Relaxed structures: Fm-3m Cu(110) on R-3m KTbS2(10-14)

12 cells of Cu(110) on 3 of KTbS2(10-14), with [1-1-2] along [20-2-1]; the film is strained by −1.1% and −2.0% in the plane and +1.5% along its normal. The learned potential PET-MAD placed the film on the substrate, for up to three pairs of terminations. DFT then relaxed up to 6 Å on each side of the interface, with the rest of the substrate held and the rest of the film rigid, and the same atoms of each slab alone.

The interface (Cu120K21S42Tb21), relaxed in r2SCAN+rVV10:
204
Lattice="0 8.6423 0 -12.1148 0 0 0 0 44.8" pbc="T T F"
K -12.109 5.933 6.7
K -8.071 5.933 6.7
K -4.033 5.933 6.7
S -10.093 8.427 6.694
S -6.055 8.427 6.694
S -2.017 8.427 6.694
S -10.094 3.438 7.044
S -6.056 3.438 7.044
S -2.018 3.438 7.044
Tb -8.077 1.52 7.075
Tb -4.038 1.52 7.075
Tb 0 1.52 7.075
S -8.076 1.644 9.718
S -4.038 1.644 9.718
S 0 1.644 9.718
Tb -10.096 3.558 9.791
Tb -6.058 3.558 9.791
Tb -2.02 3.558 9.791
K -10.094 7.818 9.792
K -6.056 7.818 9.792
K -2.018 7.818 9.792
S -8.077 5.407 9.971
S -4.039 5.407 9.971
S -0.001 5.407 9.971
S -10.096 3.533 12.566
S -6.057 3.533 12.566
S -2.019 3.533 12.566
K -8.076 1.095 12.743
K -4.038 1.095 12.743
K 0 1.095 12.743
Tb -8.076 5.416 12.743
Tb -4.038 5.416 12.743
Tb 0 5.416 12.743
S -10.096 7.299 12.921
S -6.057 7.299 12.921
S -2.019 7.299 12.921
S -8.076 5.42 15.51
S -4.038 5.42 15.51
S 0 5.42 15.51
K -10.096 2.982 15.688
K -6.057 2.982 15.688
K -2.019 2.982 15.688
Tb -10.096 7.303 15.688
Tb -6.057 7.303 15.688
Tb -2.019 7.303 15.688
S -8.076 0.543 15.866
S -4.038 0.543 15.866
S 0 0.543 15.866
S -10.096 7.307 18.454
S -6.057 7.307 18.454
S -2.019 7.307 18.454
Tb -8.076 0.547 18.632
Tb -4.038 0.547 18.632
Tb 0 0.547 18.632
K -8.076 4.868 18.632
K -4.038 4.868 18.632
K 0 4.868 18.632
S -10.096 2.43 18.81
S -6.057 2.43 18.81
S -2.019 2.43 18.81
S -4.057 0.547 21.383
S -0.006 0.538 21.379
S -8.078 0.552 21.368
K -10.121 6.741 21.515
Tb -10.12 2.43 21.573
Tb -6.067 2.426 21.565
Tb -2.017 2.438 21.569
K -6.059 6.749 21.57
K -2.017 6.743 21.63
S -8.073 4.31 21.724
S -0.011 4.312 21.748
S -4.065 4.317 21.775
K -8.103 0.014 24.318
S -10.101 2.384 24.334
S -2.022 2.397 24.272
K -12.105 0.038 24.436
S -6.114 2.425 24.449
Tb -8.113 4.393 24.446
K -4.048 8.553 24.378
Tb -4.07 4.196 24.514
Tb -12.106 4.289 24.525
S -10.163 6.176 24.538
S -6.021 6.239 24.77
S -2.014 6.108 24.919
Cu -10.672 1.781 26.67
Cu -6.767 3.018 26.77
Cu -10.692 5.979 26.761
Cu -4.772 5.984 26.814
Cu -0.885 7.2 26.828
Cu -6.788 7.332 26.83
Cu -4.756 1.648 26.893
Cu -0.743 2.993 26.926
Cu -2.597 4.698 26.863
Cu -2.72 0.234 27.018
Cu -8.817 0.169 27.066
Cu -8.771 4.47 27.083
Cu -0.658 0.861 28.02
Cu -4.688 3.838 27.975
Cu -10.871 8.088 28.003
Cu -6.764 0.871 28.086
Cu -8.745 2.334 28.127
Cu -2.743 2.407 28.086
Cu -10.822 3.774 28.076
Cu -6.749 5.188 28.105
Cu -0.619 5.19 28.121
Cu -4.771 8.131 28.076
Cu -8.76 6.663 28.151
Cu -2.801 6.71 28.202
Cu -10.792 1.609 29.304
Cu -6.724 3.06 29.339
Cu -10.775 5.956 29.345
Cu -0.714 7.365 29.349
Cu -2.705 0.228 29.426
Cu -4.74 1.649 29.373
Cu -0.717 3.025 29.395
Cu -2.699 4.526 29.377
Cu -4.762 5.944 29.369
Cu -6.757 7.373 29.375
Cu -8.798 0.175 29.453
Cu -8.788 4.499 29.475
Cu -6.755 0.905 30.645
Cu -0.686 0.898 30.635
Cu -10.813 3.768 30.641
Cu -4.729 3.795 30.63
Cu -10.811 8.099 30.634
Cu -4.735 8.115 30.646
Cu -8.774 2.341 30.657
Cu -2.724 2.36 30.657
Cu -6.758 5.219 30.658
Cu -0.692 5.22 30.653
Cu -8.777 6.665 30.683
Cu -2.723 6.673 30.676
Cu -8.781 0.183 31.933
Cu -2.714 0.192 31.927
Cu -10.795 1.62 31.899
Cu -4.741 1.628 31.912
Cu -6.752 3.067 31.904
Cu -0.702 3.06 31.923
Cu -8.782 4.497 31.944
Cu -2.721 4.508 31.918
Cu -10.8 5.941 31.906
Cu -4.742 5.944 31.912
Cu -6.751 7.392 31.914
Cu -0.698 7.388 31.908
Cu -6.758 0.904 33.192
Cu -0.7 0.904 33.192
Cu -8.777 2.345 33.192
Cu -2.72 2.345 33.192
Cu -10.796 3.785 33.192
Cu -4.739 3.785 33.192
Cu -6.758 5.225 33.192
Cu -0.7 5.225 33.192
Cu -8.777 6.666 33.192
Cu -2.72 6.666 33.192
Cu -10.796 8.106 33.192
Cu -4.739 8.106 33.192
Cu -8.777 0.184 34.448
Cu -2.72 0.184 34.448
Cu -10.796 1.624 34.448
Cu -4.739 1.624 34.448
Cu -6.758 3.065 34.448
Cu -0.701 3.065 34.448
Cu -8.777 4.505 34.448
Cu -2.72 4.505 34.448
Cu -10.796 5.946 34.448
Cu -4.739 5.946 34.448
Cu -6.758 7.386 34.448
Cu -0.701 7.386 34.448
Cu -6.757 0.903 35.704
Cu -0.7 0.903 35.704
Cu -8.776 2.344 35.704
Cu -2.719 2.344 35.704
Cu -10.795 3.784 35.704
Cu -4.738 3.784 35.704
Cu -6.757 5.224 35.704
Cu -0.7 5.224 35.704
Cu -8.776 6.665 35.704
Cu -2.719 6.665 35.704
Cu -10.795 8.105 35.704
Cu -4.738 8.105 35.704
Cu -8.777 0.18 37.005
Cu -2.72 0.18 37.005
Cu -10.796 1.621 37.005
Cu -4.739 1.621 37.005
Cu -6.758 3.061 37.005
Cu -0.7 3.061 37.005
Cu -8.777 4.502 37.005
Cu -2.72 4.502 37.005
Cu -10.796 5.942 37.005
Cu -4.739 5.942 37.005
Cu -6.758 7.382 37.005
Cu -0.7 7.382 37.005
Cu -6.759 0.9 38.172
Cu -0.702 0.9 38.172
Cu -8.778 2.34 38.172
Cu -2.721 2.34 38.172
Cu -10.797 3.781 38.172
Cu -4.74 3.781 38.172
Cu -6.759 5.221 38.172
Cu -0.702 5.221 38.172
Cu -8.778 6.662 38.172
Cu -2.721 6.662 38.172
Cu -10.797 8.102 38.172
Cu -4.74 8.102 38.172

The strained slab of Fm-3m Cu(110) alone (Cu120), relaxed in r2SCAN+rVV10:
120
Lattice="0 8.6423 0 -12.1148 0 0 0 0 25.6" pbc="T T F"
Cu -8.787 0.185 7.145
Cu -2.729 0.185 7.145
Cu -10.806 1.625 7.145
Cu -4.748 1.625 7.145
Cu -6.768 3.065 7.145
Cu -0.71 3.065 7.145
Cu -8.787 4.506 7.145
Cu -2.729 4.506 7.145
Cu -10.806 5.946 7.145
Cu -4.748 5.946 7.145
Cu -6.768 7.387 7.145
Cu -0.71 7.387 7.145
Cu -6.768 0.905 8.312
Cu -0.71 0.905 8.312
Cu -8.787 2.345 8.312
Cu -2.729 2.345 8.312
Cu -10.806 3.786 8.312
Cu -4.748 3.786 8.312
Cu -6.768 5.226 8.312
Cu -0.71 5.226 8.312
Cu -8.787 6.667 8.312
Cu -2.729 6.667 8.312
Cu -10.806 8.107 8.312
Cu -4.748 8.107 8.312
Cu -8.787 0.185 9.633
Cu -2.729 0.185 9.633
Cu -10.806 1.626 9.633
Cu -4.748 1.626 9.633
Cu -6.767 3.066 9.633
Cu -0.71 3.066 9.633
Cu -8.787 4.506 9.633
Cu -2.729 4.506 9.633
Cu -10.806 5.947 9.633
Cu -4.748 5.947 9.633
Cu -6.767 7.387 9.633
Cu -0.71 7.387 9.633
Cu -6.767 0.905 10.89
Cu -0.71 0.905 10.89
Cu -8.786 2.346 10.89
Cu -2.729 2.346 10.89
Cu -10.806 3.786 10.89
Cu -4.748 3.786 10.89
Cu -6.767 5.227 10.89
Cu -0.71 5.227 10.89
Cu -8.786 6.667 10.89
Cu -2.729 6.667 10.89
Cu -10.806 8.107 10.89
Cu -4.748 8.107 10.89
Cu -8.786 0.185 12.164
Cu -2.729 0.185 12.164
Cu -10.806 1.626 12.164
Cu -4.748 1.626 12.164
Cu -6.767 3.066 12.164
Cu -0.71 3.066 12.164
Cu -8.786 4.507 12.164
Cu -2.729 4.507 12.164
Cu -10.806 5.947 12.164
Cu -4.748 5.947 12.164
Cu -6.767 7.387 12.164
Cu -0.71 7.387 12.164
Cu -6.767 0.906 13.432
Cu -0.71 0.906 13.432
Cu -8.786 2.346 13.432
Cu -2.729 2.346 13.432
Cu -10.806 3.787 13.432
Cu -4.748 3.787 13.432
Cu -6.767 5.227 13.432
Cu -0.71 5.227 13.432
Cu -8.786 6.667 13.432
Cu -2.729 6.667 13.432
Cu -10.806 8.108 13.432
Cu -4.748 8.108 13.432
Cu -8.787 0.185 14.688
Cu -2.729 0.185 14.688
Cu -10.806 1.626 14.688
Cu -4.748 1.626 14.688
Cu -6.768 3.066 14.688
Cu -0.71 3.066 14.688
Cu -8.787 4.507 14.688
Cu -2.729 4.507 14.688
Cu -10.806 5.947 14.688
Cu -4.748 5.947 14.688
Cu -6.768 7.387 14.688
Cu -0.71 7.387 14.688
Cu -6.766 0.905 15.944
Cu -0.709 0.905 15.944
Cu -8.786 2.345 15.944
Cu -2.728 2.345 15.944
Cu -10.805 3.786 15.944
Cu -4.747 3.786 15.944
Cu -6.766 5.226 15.944
Cu -0.709 5.226 15.944
Cu -8.786 6.666 15.944
Cu -2.728 6.666 15.944
Cu -10.805 8.107 15.944
Cu -4.747 8.107 15.944
Cu -8.786 0.182 17.245
Cu -2.729 0.182 17.245
Cu -10.806 1.622 17.245
Cu -4.748 1.622 17.245
Cu -6.767 3.063 17.245
Cu -0.71 3.063 17.245
Cu -8.786 4.503 17.245
Cu -2.729 4.503 17.245
Cu -10.806 5.944 17.245
Cu -4.748 5.944 17.245
Cu -6.767 7.384 17.245
Cu -0.71 7.384 17.245
Cu -6.768 0.901 18.412
Cu -0.711 0.901 18.412
Cu -8.787 2.342 18.412
Cu -2.73 2.342 18.412
Cu -10.807 3.782 18.412
Cu -4.749 3.782 18.412
Cu -6.768 5.223 18.412
Cu -0.711 5.223 18.412
Cu -8.787 6.663 18.412
Cu -2.73 6.663 18.412
Cu -10.807 8.103 18.412
Cu -4.749 8.103 18.412
